Relaxed structures: I41/a SrWO4(001) on Pm-3m SrTiO3(100)

1 cell of SrWO4(001) on 2 of SrTiO3(100), with [010] along [011]; the film is strained by +2.1% and +2.1% in the plane and −2.1% along its normal. The learned potential PET-MAD placed the film on the substrate, for up to three pairs of terminations. DFT then relaxed up to 6 Å on each side of the interface, with the rest of the substrate held and the rest of the film rigid, and the same atoms of each slab alone.

The interface (58 O, 17 Sr, 10 Ti and 7 W atoms), relaxed in r2SCAN+rVV10:
92
Lattice="3.902 3.902 0 -3.902 3.902 0 0 0 51.84" pbc="T T F"
O 1.948 1.948 6.528
O 1.948 5.85 6.528
Sr -3.898 3.904 6.737
Sr 0.004 3.904 6.737
Ti -1.95 1.952 8.428
Ti 1.952 1.952 8.428
O -0.001 1.949 8.474
O -1.952 3.9 8.473
O 1.95 3.9 8.473
O -0.001 5.851 8.474
O 1.95 1.949 10.44
O 1.95 5.851 10.44
Sr -3.9 3.903 10.482
Sr 0.002 3.903 10.482
Ti -1.951 1.951 12.374
O 0 1.951 12.374
Ti 1.951 1.951 12.374
O -1.951 3.902 12.374
O 1.951 3.902 12.374
O 0 5.853 12.374
Sr 0 0 14.325
O -1.951 1.951 14.325
O 1.951 1.951 14.325
Sr 0 3.902 14.325
Ti -1.951 1.951 16.276
O 0 1.951 16.276
Ti 1.951 1.951 16.276
O -1.951 3.902 16.276
O 1.951 3.902 16.276
O 0 5.853 16.276
Sr 0 0 18.227
O -1.951 1.951 18.227
O 1.951 1.951 18.227
Sr 0 3.902 18.227
O 2.055 3.893 20.133
O 0.011 5.75 20.072
Ti 1.935 1.998 20.166
O -2.021 3.887 20.202
Ti 1.893 5.883 20.163
O 0.018 2.022 20.27
O 1.763 5.767 22.128
O -1.733 5.901 22.119
Sr -0.035 0.051 22.157
Sr -0.036 3.948 22.173
O 0.028 1.973 23.768
O -1.959 3.87 23.884
Ti 1.866 2.043 23.983
Ti -1.996 2.052 23.997
O 2.024 3.85 24.089
O 0.064 5.783 24.434
O 1.455 1.683 26.091
O -1.433 2.107 26.092
Sr 0.005 5.748 26.9
W 0.006 1.866 27.099
O -0.288 0.327 27.976
O 0.287 3.385 28.014
O -2.242 2.328 28.886
O -1.66 5.283 28.879
W -1.945 3.807 29.855
Sr 1.96 3.808 29.888
O -3.399 4.132 30.844
O -0.492 3.49 30.85
O 1.472 5.45 31.792
O -1.459 6.072 31.792
Sr 0.007 1.858 32.774
W 0.006 5.759 32.776
O -0.3 4.29 33.758
O 0.318 7.226 33.758
O 1.652 2.34 34.687
O 2.27 5.275 34.689
Sr -1.945 3.809 35.672
W 1.958 3.808 35.67
O 3.423 3.499 36.656
O 0.491 4.121 36.653
O 1.472 1.548 37.587
O -1.459 2.17 37.587
W 0.006 1.857 38.571
Sr 0.007 5.76 38.569
O -0.3 0.388 39.553
O 0.318 3.324 39.552
O -2.277 2.353 40.503
O -1.608 5.263 40.504
W -1.945 3.808 41.485
Sr 1.956 3.81 41.49
O -0.467 3.489 42.444
O -3.424 4.133 42.444
O 1.556 5.467 43.413
O -1.543 6.059 43.411
Sr 0.005 1.86 44.346
W 0.005 5.76 44.315
O -0.212 4.314 45.303
O 0.221 7.202 45.307

The strained slab of I41/a SrWO4(001) alone (28 O, 7 Sr and 7 W atoms), relaxed in r2SCAN+rVV10:
42
Lattice="3.902 3.902 0 -3.902 3.902 0 0 0 33.6" pbc="T T F"
O 1.431 1.652 7.172
O -1.428 2.088 7.172
Sr 0.001 5.77 8.131
W 0.002 1.869 8.179
O -0.288 0.317 9.083
O 0.291 3.42 9.085
O -2.261 2.337 10.016
O -1.636 5.302 10.016
W -1.949 3.819 10.979
Sr 1.953 3.819 10.995
O -0.499 3.49 11.971
O -3.399 4.149 11.969
O 1.467 5.46 12.92
O -1.464 6.081 12.92
Sr 0.002 1.867 13.902
W 0.002 5.768 13.904
O -0.304 4.3 14.886
O 0.313 7.236 14.885
O 1.648 2.349 15.815
O 2.266 5.284 15.817
Sr -1.949 3.818 16.8
W 1.953 3.817 16.798
O 3.418 3.508 17.783
O 0.487 4.13 17.78
O 1.467 1.558 18.715
O -1.464 2.179 18.715
W 0.002 1.866 19.699
Sr 0.003 5.769 19.696
O -0.304 0.398 20.681
O 0.313 3.334 20.68
O -2.281 2.362 21.631
O -1.612 5.272 21.631
W -1.95 3.818 22.613
Sr 1.952 3.819 22.618
O -0.471 3.498 23.572
O -3.428 4.142 23.572
O 1.552 5.477 24.541
O -1.547 6.068 24.539
W 0.001 5.769 25.442
Sr 0.001 1.869 25.474
O -0.216 4.323 26.43
O 0.217 7.211 26.435

The interface (58 O, 17 Sr, 10 Ti and 7 W atoms), relaxed in r2SCAN+rVV10:
92
Lattice="3.902 3.902 0 -3.902 3.902 0 0 0 51.84" pbc="T T F"
O 0.046 1.98 6.511
O -1.913 3.937 6.505
O 1.989 3.937 6.505
O 0.046 5.881 6.511
Ti 1.89 1.905 6.599
Ti 1.89 5.806 6.599
Sr -0.035 3.886 8.339
Sr 3.867 3.886 8.339
O -1.932 1.957 8.44
O -1.932 5.859 8.44
Ti 1.908 1.948 10.408
O 0.022 1.952 10.39
O -1.923 3.902 10.391
O 1.979 3.902 10.391
Ti 1.908 5.85 10.408
O 0.022 5.854 10.39
Sr 0 0 12.329
O -1.951 1.951 12.329
O 1.951 1.951 12.329
Sr 0 3.902 12.329
Ti -1.951 1.951 14.28
O 0 1.951 14.28
Ti 1.951 1.951 14.28
O -1.951 3.902 14.28
O 1.951 3.902 14.28
O 0 5.853 14.28
Sr 0 0 16.231
O -1.951 1.951 16.231
O 1.951 1.951 16.231
Sr 0 3.902 16.231
Ti -1.951 1.951 18.182
O 0 1.951 18.182
Ti 1.951 1.951 18.182
O -1.951 3.902 18.182
O 1.951 3.902 18.182
O 0 5.853 18.182
Sr -0.005 0.01 20.086
O 1.965 1.986 20.118
Sr 0.005 3.917 20.084
O 1.934 5.811 20.137
O -0.012 1.974 22.038
O -1.948 3.899 21.985
Ti -1.942 2.004 22.108
Ti 1.944 1.977 22.134
O 0.011 5.887 22.11
O 1.948 3.925 22.163
Sr 0.007 0.051 23.814
Sr -0.01 3.964 23.808
O -2.015 5.674 23.977
O -1.882 2.088 24.152
O 0.555 3.339 26.123
O -0.423 6.788 26.058
Sr -1.897 2.592 26.795
W 1.99 2.81 27.025
O -2.24 5.065 27.68
O 2.244 4.188 28.148
O -0.263 3.134 28.843
O 0.367 6.087 28.77
Sr 0.148 0.725 29.818
W 0.134 4.616 29.776
O -1.33 4.98 30.738
O 1.561 4.324 30.817
O -0.355 2.376 31.723
O 0.616 6.899 31.724
W -1.821 2.684 32.708
Sr 2.082 2.685 32.705
O -1.509 4.152 33.689
O 1.775 5.118 33.69
O 0.443 2.2 34.62
O -0.175 7.069 34.619
W 0.131 0.733 35.602
Sr 0.13 4.636 35.603
O -2.306 4.326 36.587
O 2.566 4.948 36.584
O 0.616 2.997 37.518
O -0.355 6.278 37.518
Sr -1.82 2.685 38.5
W 2.081 2.684 38.502
O 2.393 4.152 39.483
O -2.127 5.118 39.484
O -0.202 3.18 40.435
O 0.467 6.09 40.435
Sr 0.129 0.735 41.422
W 0.13 4.636 41.417
O 1.608 4.316 42.376
O -1.349 4.96 42.376
O -0.271 2.393 43.344
O 0.532 6.886 43.343
W -1.822 2.685 44.246
Sr 2.08 2.687 44.278
O -1.606 4.127 45.239
O 1.863 5.141 45.234
